Relaxed structures from a DFT study of B substituting for Si at the (111) twin boundary in MnP-type NiSi

They can include metastable forms and reference structures, such as a clean host or a free molecule. Learned potentials proposed many of the starting structures, and made any amorphous part.

A periodic cell (BNi120Si119), relaxed in r2SCAN with the first 42 atoms held:
240
Lattice="10.3848 6.2326 0 -7.9396 6.2326 0 0 0 25.4229" pbc="T T T"
Ni 0.103 1.314 0
Ni -0.793 5.013 0
Ni 5.316 5.013 0
Ni -1.729 7.547 0
Ni 4.38 7.547 0
Ni 3.484 11.246 0
Si -4.029 7.242 1.133
Si 2.079 7.241 1.133
Si 8.188 7.241 1.133
Ni 2.18 2.553 1.3
Si -0.035 3.245 1.3
Si -2.482 4.264 1.333
Si 3.626 4.264 1.333
Ni 0.349 8.785 1.3
Ni 6.457 8.785 1.3
Si -1.867 9.478 1.3
Si 4.241 9.478 1.3
Si 1.794 10.497 1.333
Ni -4.705 5.041 1.553
Ni 1.403 5.041 1.553
Ni 7.512 5.041 1.553
Si -6.441 6.582 1.653
Si -0.333 6.581 1.653
Si 5.776 6.581 1.653
Si -6.441 6.582 23.769
Si -0.333 6.581 23.769
Si 5.776 6.581 23.769
Ni -4.705 5.041 23.87
Ni 1.403 5.041 23.87
Ni 7.512 5.041 23.87
Ni 2.18 2.553 24.123
Si -0.035 3.245 24.123
Si -2.482 4.264 24.09
Si 3.626 4.264 24.09
Ni 0.349 8.785 24.123
Ni 6.457 8.785 24.123
Si -1.867 9.478 24.123
Si 4.241 9.478 24.123
Si 1.794 10.497 24.09
Si -4.029 7.242 24.29
Si 2.079 7.241 24.29
Si 8.188 7.241 24.29
Ni -2.557 6.248 2.491
Ni 3.55 6.247 2.492
Ni 9.66 6.25 2.489
Ni -1.699 2.529 2.759
Ni -3.532 8.763 2.759
Ni 2.578 8.762 2.759
Si 2.133 2.188 3.509
Si 0.302 8.413 3.506
Si 6.408 8.414 3.506
Ni 0.418 3.701 3.683
Ni -1.412 9.933 3.673
Ni 4.697 9.933 3.679
Si -4.296 5.487 3.813
Si 1.813 5.486 3.818
Si 7.92 5.489 3.812
Si -1.832 4.5 3.896
Si 4.275 4.5 3.901
Si 2.447 10.736 3.889
Ni -0.42 6.247 4.005
Ni 5.687 6.248 4.007
Ni -6.526 6.251 4.004
Si -0.313 1.539 4.258
Si -2.141 7.775 4.253
Si 3.966 7.772 4.257
Ni -4.398 7.489 4.997
Ni 1.71 7.484 5
Ni 7.812 7.485 5.003
Ni 0.725 9.982 5.242
Ni -3.551 3.744 5.253
Ni 2.553 3.755 5.262
Si 0.295 3.437 5.972
Si -1.54 9.68 5.959
Si 4.577 9.676 5.968
Ni -1.411 4.965 6.188
Ni 4.693 4.976 6.193
Ni 2.871 11.211 6.175
Si -6.123 6.748 6.322
Si -0.018 6.734 6.316
Si 6.09 6.735 6.33
Si -3.665 5.74 6.396
Si 2.452 5.747 6.438
Si 8.549 5.736 6.403
Ni -0.442 1.271 6.548
Ni -2.274 7.508 6.542
Ni 3.838 7.511 6.551
Si 2.132 9.044 6.749
Si -2.155 2.794 6.772
Si 3.961 2.81 6.766
Ni 1.703 2.502 7.489
Ni -0.132 8.734 7.463
Ni 5.965 8.71 7.493
Ni -5.386 4.996 7.722
Ni 0.729 4.984 7.733
Ni 6.82 4.992 7.729
Si -1.526 4.683 8.482
Si 4.57 4.736 8.498
Si 2.743 10.948 8.464
Ni -3.248 6.22 8.706
Ni 8.951 6.233 8.718
Si -0.017 1.743 8.84
Ni 2.811 6.232 8.814
Si -1.832 7.951 8.834
Si -5.484 6.992 8.91
Si 0.609 7.001 8.866
Si 4.249 7.95 8.852
Ni 3.853 2.542 9.044
Si 6.679 6.958 8.965
Ni 2.02 8.787 9.026
Ni -2.278 2.522 9.057
Si -3.967 4.062 9.201
Si 2.159 4.084 9.231
Si 0.305 10.298 9.202
Ni 5.987 3.693 9.947
Ni 4.154 9.953 9.94
Ni -0.115 3.717 9.976
Ni -7.218 6.231 10.243
Ni -1.066 6.195 10.24
Ni 4.858 6.212 10.343
Si -3.303 5.88 11.049
B 2.719 5.829 11.129
Si 8.88 5.877 11.058
Ni 1.17 7.373 11.062
Ni -5.046 7.423 11.161
Ni 7.145 7.418 11.183
Si 0.691 1.998 11.392
Si -1.775 2.977 11.413
Si 4.36 2.958 11.393
Ni -3.988 3.682 11.404
Ni 2.169 3.707 11.401
Si -1.114 8.169 11.381
Si 4.936 8.231 11.379
Si 2.506 9.213 11.386
Ni 0.284 9.902 11.4
Si 0.547 5.27 11.54
Si -5.724 5.226 11.57
Si 6.455 5.216 11.569
Ni 4.097 4.917 12.591
Ni 3.235 7.359 12.599
Ni -1.015 1.202 12.704
Ni -1.929 4.907 12.711
Ni -2.838 7.436 12.703
Ni 2.346 11.126 12.704
Si -5.739 5.207 13.833
Si 0.355 5.194 13.809
Si 6.479 5.202 13.832
Si 0.661 1.952 14.044
Si -1.796 2.969 14
Si 4.319 2.998 13.974
Ni -4.024 3.646 13.997
Ni 2.105 3.662 13.998
Si -1.168 8.19 14.039
Si 4.908 8.151 14.007
Si 2.493 9.155 13.959
Ni 0.284 9.891 14.001
Ni -5.053 7.412 14.244
Ni 7.149 7.402 14.248
Si -3.332 5.858 14.35
Si 2.79 5.864 14.333
Ni 1.047 7.392 14.254
Si 8.89 5.866 14.356
Ni -7.214 6.199 15.186
Ni -1.11 6.198 15.175
Ni 5.008 6.194 15.198
Ni 4.135 9.904 15.434
Ni -0.129 3.689 15.455
Ni 5.977 3.69 15.453
Si -3.973 4.034 16.196
Si 2.141 4.042 16.2
Si 0.312 10.273 16.204
Ni -2.256 2.521 16.369
Ni 3.853 2.525 16.364
Ni 2.022 8.749 16.363
Si -5.477 6.971 16.504
Si 0.625 6.964 16.504
Si 6.74 6.971 16.513
Si -0.004 1.717 16.592
Si -1.839 7.948 16.586
Si 4.273 7.947 16.586
Ni -3.249 6.202 16.699
Ni 2.859 6.206 16.693
Ni 8.971 6.205 16.707
Si -1.524 4.68 16.947
Si 2.755 10.905 16.941
Si 4.583 4.679 16.95
Ni -5.377 4.971 17.688
Ni 0.732 4.971 17.692
Ni 6.84 4.972 17.692
Ni 1.714 2.477 17.944
Ni -0.12 8.706 17.942
Ni 5.988 8.711 17.942
Si -2.139 2.784 18.66
Si 3.972 2.785 18.656
Si 2.138 9.015 18.655
Ni -0.429 1.256 18.88
Ni -2.261 7.487 18.877
Ni 3.847 7.488 18.876
Si -3.656 5.721 19.017
Si 2.455 5.723 19.015
Si 8.561 5.723 19.021
Si -6.115 6.719 19.096
Si -0.006 6.718 19.098
Si 6.103 6.722 19.101
Ni -1.4 4.954 19.239
Ni 4.71 4.954 19.24
Ni 2.877 11.186 19.234
Si 0.309 3.425 19.457
Si -1.522 9.656 19.455
Si 4.585 9.658 19.455
Ni -3.541 3.733 20.174
Ni 2.569 3.733 20.172
Ni 0.737 9.964 20.172
Ni -4.393 7.471 20.422
Ni 1.715 7.471 20.423
Ni 7.825 7.472 20.427
Si -0.304 1.532 21.17
Si -2.137 7.763 21.168
Si 3.971 7.764 21.168
Ni -6.521 6.238 21.416
Ni -0.413 6.239 21.417
Ni 5.696 6.239 21.418
Si -1.825 4.495 21.529
Si 4.283 4.495 21.529
Si 2.452 10.727 21.527
Si -4.29 5.475 21.608
Si 1.819 5.475 21.608
Si 7.927 5.473 21.609
Ni 0.426 3.691 21.746
Ni -1.406 9.922 21.745
Ni 4.701 9.923 21.745
Si 2.139 2.172 21.916
Si 0.307 8.405 21.916
Si 6.415 8.405 21.917
Ni -1.697 2.525 22.664
Ni -3.528 8.758 22.663
Ni 2.58 8.757 22.663
Ni -2.556 6.245 22.931
Ni 3.552 6.244 22.931
Ni 9.66 6.244 22.931

A periodic cell (BNi120Si119), relaxed in r2SCAN with the first 42 atoms held:
240
Lattice="10.3848 6.2326 0 -7.9396 6.2326 0 0 0 25.4229" pbc="T T T"
Ni 0.103 1.314 0
Ni -0.793 5.013 0
Ni 5.316 5.013 0
Ni -1.729 7.547 0
Ni 4.38 7.547 0
Ni 3.484 11.246 0
Si -4.029 7.242 1.133
Si 2.079 7.241 1.133
Si 8.188 7.241 1.133
Ni 2.18 2.553 1.3
Si -0.035 3.245 1.3
Si -2.482 4.264 1.333
Si 3.626 4.264 1.333
Ni 0.349 8.785 1.3
Ni 6.457 8.785 1.3
Si -1.867 9.478 1.3
Si 4.241 9.478 1.3
Si 1.794 10.497 1.333
Ni -4.705 5.041 1.553
Ni 1.403 5.041 1.553
Ni 7.512 5.041 1.553
Si -6.441 6.582 1.653
Si -0.333 6.581 1.653
Si 5.776 6.581 1.653
Si -6.441 6.582 23.769
Si -0.333 6.581 23.769
Si 5.776 6.581 23.769
Ni -4.705 5.041 23.87
Ni 1.403 5.041 23.87
Ni 7.512 5.041 23.87
Ni 2.18 2.553 24.123
Si -0.035 3.245 24.123
Si -2.482 4.264 24.09
Si 3.626 4.264 24.09
Ni 0.349 8.785 24.123
Ni 6.457 8.785 24.123
Si -1.867 9.478 24.123
Si 4.241 9.478 24.123
Si 1.794 10.497 24.09
Si -4.029 7.242 24.29
Si 2.079 7.241 24.29
Si 8.188 7.241 24.29
Ni -2.558 6.248 2.49
Ni 3.549 6.245 2.492
Ni 9.659 6.247 2.489
Ni -1.702 2.529 2.758
Ni -3.532 8.761 2.761
Ni 2.576 8.762 2.757
Si 2.132 2.182 3.51
Si 0.296 8.415 3.504
Si 6.406 8.415 3.506
Ni 0.417 3.698 3.678
Ni -1.418 9.932 3.683
Ni 4.694 9.935 3.679
Si -4.299 5.492 3.816
Si 1.811 5.481 3.815
Si 7.917 5.485 3.812
Si -1.834 4.501 3.892
Si 4.273 4.497 3.902
Si 2.442 10.732 3.896
Ni -6.531 6.248 4.006
Ni -0.422 6.248 4.004
Ni 5.685 6.245 4.004
Si -0.315 1.537 4.254
Si -2.148 7.77 4.262
Si 3.965 7.773 4.253
Ni -4.405 7.488 5.01
Ni 1.707 7.485 4.99
Ni 7.811 7.484 4.998
Ni -3.555 3.749 5.25
Ni 0.72 9.976 5.25
Ni 2.557 3.743 5.261
Si 0.293 3.438 5.963
Si -1.543 9.671 5.973
Si 4.567 9.676 5.965
Ni -1.412 4.973 6.178
Ni 4.693 4.963 6.198
Ni 2.858 11.202 6.185
Si -6.131 6.735 6.329
Si -0.023 6.748 6.318
Si 6.08 6.739 6.32
Si -3.669 5.74 6.406
Si 2.437 5.741 6.393
Si 8.539 5.734 6.4
Ni -0.448 1.267 6.545
Ni 3.831 7.508 6.542
Ni -2.277 7.509 6.556
Si -2.151 2.802 6.757
Si 3.947 2.793 6.805
Si 2.116 9.03 6.766
Ni 1.69 2.491 7.481
Ni -0.147 8.731 7.489
Ni 5.971 8.729 7.476
Ni -5.398 4.993 7.731
Ni 0.706 4.997 7.718
Ni 6.808 4.993 7.732
Si -1.539 4.7 8.467
Si 4.563 4.695 8.498
Si 2.727 10.931 8.475
Ni -3.252 6.23 8.714
Ni 2.837 6.237 8.694
Ni 8.942 6.214 8.715
Si -0.021 1.715 8.835
Si 4.25 7.974 8.83
Si -5.485 6.991 8.936
Si 0.603 6.996 8.911
Si 6.714 6.99 8.911
Si -1.88 8.013 8.86
Ni -2.27 2.538 9.041
Ni 3.813 2.557 9.118
Ni 1.987 8.78 9.059
Si -3.978 4.063 9.206
Si 2.121 4.074 9.193
Si 0.239 10.278 9.227
Ni -0.128 3.699 9.941
Ni 4.13 9.947 9.96
Ni 5.814 3.69 10.124
Ni -7.22 6.214 10.249
Ni -1.101 6.214 10.238
Ni 4.984 6.223 10.241
Si -3.316 5.876 11.046
Si 2.768 5.883 11.024
Si 8.882 5.869 11.059
Ni 1.022 7.411 11.18
Ni 7.16 7.433 11.161
Ni -5.001 7.465 11.198
Si 0.696 1.982 11.375
Si -1.775 2.982 11.406
Ni 2.232 3.628 11.372
Ni -3.997 3.682 11.407
Si -1.239 8.207 11.381
Si 4.934 8.216 11.375
Si 2.471 9.209 11.412
Ni 0.248 9.895 11.413
B 4.255 2.859 11.501
Si -5.715 5.243 11.576
Si 0.407 5.179 11.563
Si 6.498 5.253 11.591
Ni 4.22 4.786 12.49
Ni -1.013 1.211 12.698
Ni -1.924 4.908 12.707
Ni 3.255 7.431 12.691
Ni -2.906 7.46 12.674
Ni 2.353 11.142 12.704
Si -5.731 5.207 13.84
Si 0.386 5.212 13.831
Si 6.481 5.206 13.846
Si 4.309 2.98 13.905
Si 0.659 1.953 14.044
Si -1.786 2.972 14.003
Ni -4.002 3.665 14.006
Ni 2.111 3.661 13.977
Si -1.177 8.179 14.007
Si 4.938 8.18 14.042
Si 2.494 9.203 14.002
Ni 0.279 9.891 14.009
Ni -5.062 7.411 14.236
Ni 1.065 7.398 14.25
Si 2.836 5.841 14.304
Ni 7.161 7.41 14.261
Si -3.319 5.879 14.35
Si 8.897 5.87 14.357
Ni -7.208 6.202 15.192
Ni -1.096 6.204 15.178
Ni 5.022 6.211 15.218
Ni 5.965 3.683 15.432
Ni -0.124 3.693 15.458
Ni 4.152 9.923 15.46
Si -3.959 4.048 16.207
Si 2.151 4.043 16.183
Si 0.305 10.276 16.206
Ni -2.247 2.528 16.377
Ni 3.859 2.527 16.353
Ni 2.024 8.76 16.366
Si -5.468 6.975 16.503
Si 0.636 6.972 16.504
Si 6.748 6.982 16.527
Si 0.001 1.721 16.591
Si -1.83 7.956 16.579
Si 4.275 7.957 16.6
Ni -3.238 6.212 16.703
Ni 2.866 6.207 16.683
Ni 8.974 6.21 16.708
Si 4.588 4.677 16.942
Si -1.515 4.687 16.951
Si 2.756 10.915 16.951
Ni -5.373 4.978 17.693
Ni 0.743 4.975 17.684
Ni 6.841 4.977 17.695
Ni 1.719 2.483 17.937
Ni -0.115 8.711 17.942
Ni 5.995 8.721 17.953
Si 3.975 2.784 18.648
Si -2.132 2.791 18.666
Si 2.142 9.021 18.658
Ni -0.425 1.26 18.88
Ni -2.255 7.49 18.876
Ni 3.851 7.494 18.881
Si -3.649 5.726 19.019
Si 2.462 5.726 19.01
Si 8.564 5.727 19.023
Si -6.111 6.726 19.096
Si 0.002 6.721 19.095
Si 6.103 6.726 19.105
Ni -1.392 4.959 19.241
Ni 4.713 4.955 19.236
Ni 2.88 11.192 19.24
Si 0.316 3.429 19.454
Si -1.519 9.659 19.455
Si 4.588 9.665 19.461
Ni -3.537 3.738 20.177
Ni 2.573 3.736 20.167
Ni 0.739 9.968 20.174
Ni -4.389 7.476 20.422
Ni 1.72 7.473 20.424
Ni 7.827 7.475 20.429
Si -0.302 1.535 21.169
Si -2.134 7.765 21.168
Si 3.974 7.767 21.171
Ni -6.518 6.241 21.416
Ni -0.409 6.241 21.416
Ni 5.698 6.24 21.42
Si -1.822 4.498 21.531
Si 4.285 4.496 21.528
Si 2.454 10.73 21.53
Si -4.288 5.479 21.609
Si 1.822 5.476 21.606
Si 7.928 5.475 21.61
Ni 0.428 3.693 21.745
Ni -1.405 9.924 21.744
Ni 4.704 9.926 21.749
Si 2.142 2.175 21.915
Si 0.309 8.406 21.916
Si 6.416 8.407 21.918
Ni -1.695 2.526 22.664
Ni -3.527 8.758 22.663
Ni 2.581 8.759 22.664
Ni -2.554 6.246 22.933
Ni 3.553 6.245 22.931
Ni 9.662 6.246 22.931

A slab (BNi120Si119), relaxed in r2SCAN with the first 42 atoms held:
240
Lattice="10.3848 6.2326 0 -7.9396 6.2326 0 0 0 37.08" pbc="T T F"
Si -6.46 6.604 17.323
Si -0.352 6.603 17.323
Si 5.756 6.603 17.323
Ni -4.723 5.061 17.432
Ni 1.385 5.062 17.432
Ni 7.494 5.061 17.432
Si -2.501 4.282 17.643
Si 3.607 4.282 17.643
Si 1.776 10.515 17.643
Ni 2.162 2.571 17.686
Si -0.055 3.265 17.675
Ni 0.33 8.804 17.686
Ni 6.438 8.804 17.686
Si -1.886 9.498 17.675
Si 4.222 9.498 17.675
Si -4.05 7.264 17.844
Si 2.059 7.263 17.844
Si 8.167 7.263 17.844
Ni 0.085 1.333 18.978
Ni -0.811 5.036 18.977
Ni 5.298 5.035 18.977
Ni -1.746 7.565 18.978
Ni 4.362 7.565 18.978
Ni 3.466 11.268 18.977
Si -4.04 7.27 20.108
Si 2.068 7.269 20.108
Si 8.176 7.269 20.108
Ni 2.168 2.575 20.275
Si -0.048 3.268 20.272
Si -2.494 4.283 20.309
Si 3.614 4.283 20.309
Ni 0.337 8.808 20.275
Ni 6.445 8.808 20.275
Si -1.879 9.5 20.272
Si 4.229 9.5 20.272
Si 1.783 10.516 20.309
Ni -4.713 5.064 20.511
Ni 1.395 5.064 20.511
Ni 7.504 5.064 20.511
Si -6.449 6.605 20.629
Si -0.341 6.605 20.629
Si 5.767 6.605 20.629
Ni -0.958 0.998 6.498
Ni -2.789 7.23 6.498
Ni 3.319 7.23 6.498
Ni -1.7 4.897 6.86
Ni 4.409 4.897 6.86
Ni 2.577 11.13 6.86
Si -5.629 5.252 7.185
Si 0.48 5.252 7.185
Si 6.587 5.252 7.185
Si 0.718 1.931 7.529
Si -1.79 2.8 7.473
Si 4.318 2.8 7.473
Si -1.113 8.164 7.529
Si 4.995 8.164 7.529
Si 2.487 9.033 7.473
Ni -3.95 3.647 7.61
Ni 2.158 3.647 7.609
Ni 0.327 9.88 7.609
Ni -5.073 7.368 7.869
Ni 1.036 7.368 7.869
Ni 7.144 7.368 7.869
Si -3.354 5.815 8.052
Si 2.754 5.815 8.052
Si 8.862 5.815 8.052
Ni -7.151 6.215 8.806
Ni -1.043 6.215 8.806
Ni 5.065 6.215 8.806
Ni -0.138 3.71 8.914
Ni 5.97 3.71 8.914
Ni 4.138 9.943 8.914
Si -4.017 4.025 9.793
Si 2.091 4.026 9.793
Si 0.26 10.258 9.793
Ni -2.255 2.535 9.916
Ni 3.853 2.535 9.916
Ni 2.022 8.767 9.916
Si 0.003 1.756 10.109
Si -5.476 6.988 10.11
Si 0.632 6.988 10.11
Si 6.74 6.988 10.11
Si -1.828 7.989 10.109
Si 4.28 7.989 10.109
Ni -3.237 6.218 10.315
Ni 2.871 6.218 10.315
Ni 8.979 6.218 10.315
Si -1.513 4.671 10.481
Si 4.595 4.671 10.481
Si 2.763 10.904 10.481
Ni -5.391 4.994 11.281
Ni 0.718 4.994 11.281
Ni 6.826 4.994 11.281
Ni 1.692 2.499 11.529
Ni -0.139 8.732 11.529
Ni 5.969 8.732 11.529
Si -2.159 2.813 12.207
Si 3.95 2.813 12.207
Si 2.118 9.046 12.207
Ni -0.443 1.291 12.439
Ni -2.275 7.524 12.439
Ni 3.834 7.524 12.439
Si -3.674 5.758 12.604
Si 2.434 5.758 12.604
Si 8.542 5.758 12.604
Si -6.136 6.747 12.669
Si -0.027 6.747 12.669
Si 6.081 6.747 12.669
Ni -1.427 4.982 12.791
Ni 4.681 4.982 12.79
Ni 2.85 11.215 12.791
Si 0.282 3.452 13.023
Si -1.55 9.684 13.023
Si 4.559 9.684 13.023
Ni -3.559 3.758 13.736
Ni 2.549 3.758 13.736
Ni 0.717 9.99 13.736
Ni -4.409 7.506 13.99
Ni 1.699 7.506 13.99
Ni 7.807 7.506 13.99
Si -0.322 1.557 14.73
Si -2.154 7.789 14.73
Si 3.954 7.789 14.73
Ni -6.544 6.264 14.98
Ni -0.435 6.264 14.98
Ni 5.673 6.264 14.98
Si -1.844 4.518 15.085
Si 4.264 4.518 15.084
Si 2.432 10.751 15.085
Si -4.309 5.503 15.171
Si 1.799 5.503 15.171
Si 7.907 5.503 15.171
Ni 0.404 3.721 15.307
Ni -1.427 9.954 15.307
Ni 4.681 9.954 15.307
Si 2.116 2.201 15.479
Si 0.285 8.433 15.48
Si 6.393 8.433 15.48
Ni -1.717 2.547 16.219
Ni -3.548 8.78 16.219
Ni 2.56 8.78 16.219
Ni -2.574 6.267 16.495
Ni 3.535 6.266 16.494
Ni 9.643 6.266 16.495
Ni 9.657 6.27 21.45
Ni -2.562 6.27 21.453
Ni 3.545 6.272 21.456
Ni -1.708 2.551 21.735
Ni -3.54 8.785 21.733
Ni 2.57 8.783 21.736
Si 2.124 2.201 22.475
Si 0.296 8.434 22.476
Si 6.403 8.432 22.477
Ni 0.414 3.722 22.634
Ni -1.414 9.957 22.631
Ni 4.693 9.952 22.639
Si -4.302 5.504 22.772
Si 1.806 5.507 22.774
Si 7.917 5.51 22.773
Si -1.835 4.522 22.872
Si 4.275 4.526 22.869
Si 2.445 10.757 22.871
Ni -6.536 6.267 22.978
Ni -0.429 6.266 22.976
Ni 5.683 6.268 22.977
Si -0.315 1.558 23.221
Si -2.144 7.796 23.216
Si 3.966 7.792 23.226
Ni -4.4 7.506 23.956
Ni 1.713 7.506 23.96
Ni 7.816 7.508 23.966
Ni -3.553 3.762 24.214
Ni 2.551 3.767 24.205
Ni 0.726 9.999 24.208
Si 0.288 3.455 24.921
Si -1.536 9.694 24.917
Si 4.571 9.689 24.93
Ni -1.427 4.989 25.177
Ni 4.695 4.996 25.167
Ni 2.856 11.227 25.175
Si -3.669 5.761 25.34
Si 8.552 5.762 25.347
Si -6.116 6.744 25.291
Si -0.015 6.745 25.276
Si 6.096 6.753 25.297
Si 2.452 5.76 25.357
Ni -0.429 1.297 25.515
Ni -2.263 7.531 25.506
Ni 3.845 7.527 25.524
Si -2.156 2.815 25.731
Si 3.962 2.83 25.703
Si 2.132 9.058 25.72
Ni 1.7 2.499 26.424
Ni -0.121 8.743 26.416
Ni 5.971 8.733 26.447
Ni -5.375 4.985 26.669
Ni 0.734 4.98 26.652
Ni 6.843 4.986 26.669
Si -1.516 4.666 27.484
Si 4.604 4.697 27.489
Si 2.764 10.924 27.486
Ni -3.207 6.215 27.613
Ni 8.994 6.222 27.63
Ni 2.87 6.218 27.663
Si 0.026 1.755 27.841
Si 0.623 6.982 27.806
Si -1.794 7.97 27.822
Si -5.476 6.961 27.869
Si 6.732 6.955 27.889
Si 4.303 7.96 27.856
Ni -2.242 2.505 28
Ni 3.88 2.492 27.95
Ni 2.035 8.742 27.988
Si 2.168 4.036 28.136
Si -3.963 4.064 28.179
Si 0.309 10.289 28.173
Ni 5.98 3.709 28.991
Ni -0.107 3.765 29.015
Ni 4.16 9.959 28.962
Ni -1.034 6.177 29.221
Ni -7.194 6.215 29.253
Ni 5.013 6.204 29.277
B 0.778 5.312 29.943
Si -3.212 5.924 30
Si 8.994 5.878 30.014
Ni 1.018 7.269 30.045
Si 2.862 5.867 30.093
Ni -5.096 7.407 30.093
Ni 7.129 7.371 30.11
Si 4.248 2.882 30.297
Ni -3.929 3.645 30.35
Ni 2.081 3.7 30.307
Ni 0.367 9.811 30.33
Si 0.591 1.98 30.375
Si -1.797 2.817 30.353
Si -1.216 8.158 30.355
Si 4.894 8.223 30.413
Si 2.5 8.931 30.351
Si -5.511 5.249 30.591
Si 6.724 5.211 30.622
